Crystal record: Sc2CAs (P63/mmc)

This crystal was derived from Ti2CAs (P63/mmc; itself a constructed crystal) by replacing Ti by Sc.

How was it computed?
r2SCAN: meta-GGA DFT (our DFT code), gave the structure
PBEsol: plane-wave DFT (our DFT code), relaxed for itself
SevenNet-l3i5: machine-learned potential, relaxed for itself
LAK: meta-GGA DFT (VASP), relaxed for itself

Computing times, on virtual CPUs of a shared AMD EPYC server
Method | k-points | One run
r2SCAN (our DFT code) | 14×14×3 | 54 s on 1 CPU
PBEsol (our DFT code) | 14×14×3 | 27 s on 1 CPU
LAK (VASP) | 14×14×3 | not given
HSE06 (our DFT code) | 11×11×3 | 50 s on 6 CPUs
HISS (our DFT code) | 11×11×3 | 62 s on 6 CPUs
SevenNet-l3i5 | n/a | under 1 s on 1 CPU
One run is the wall time to compute the 8-atom cell from scratch, at fixed geometry with those k-points, plus any analysis of its bands, orbitals and charges, which differs between methods.

The formation energy's elemental references include diamond-cubic C. The density of states is a broadened average over interpolated bands, and can be 20% or more from the value at the Fermi level itself.

Where are the atoms?
The crystal is hexagonal (P63/mmc). Its primitive cell in POSCAR format:
Sc2CAs
1.0
3.3847 0 0
-1.6924 2.9312 0
0 0 13.1327
C Sc As
2 4 2
Direct
0 0 0
0 0 0.5
0.3333 0.6667 0.5935
0.6667 0.3333 0.4065
0.6667 0.3333 0.0935
0.3333 0.6667 0.9065
0.3333 0.6667 0.25
0.6667 0.3333 0.75

What is known of its stability?
At 0 K, PBEsol finds an imaginary vibration in a supercell of 400 atoms, which may only come from too few k-points.

What does the calculation predict?
Formation energy (eV/atom): r2SCAN gives −1.030, PBEsol gives −0.890, SevenNet-l3i5 gives −0.935, LAK gives −0.879
Volume per atom (Å³): r2SCAN gives 16.29, PBEsol gives 15.81, SevenNet-l3i5 gives 16.31, LAK gives 16.72
Bulk modulus (GPa): PBEsol gives 120, SevenNet-l3i5 gives 116
Density of states at E_F (states/eV per atom): r2SCAN gives 0.23, PBEsol gives 0.25, LAK gives 0.22
Shear modulus (GPa): PBEsol gives 68, SevenNet-l3i5 gives 63
Debye temperature from elasticity (K): PBEsol gives 505, SevenNet-l3i5 gives 490

It has no band gap in r2SCAN, and the states at the Fermi level are mainly As p and Sc d. It has none in HSE06 or HISS either.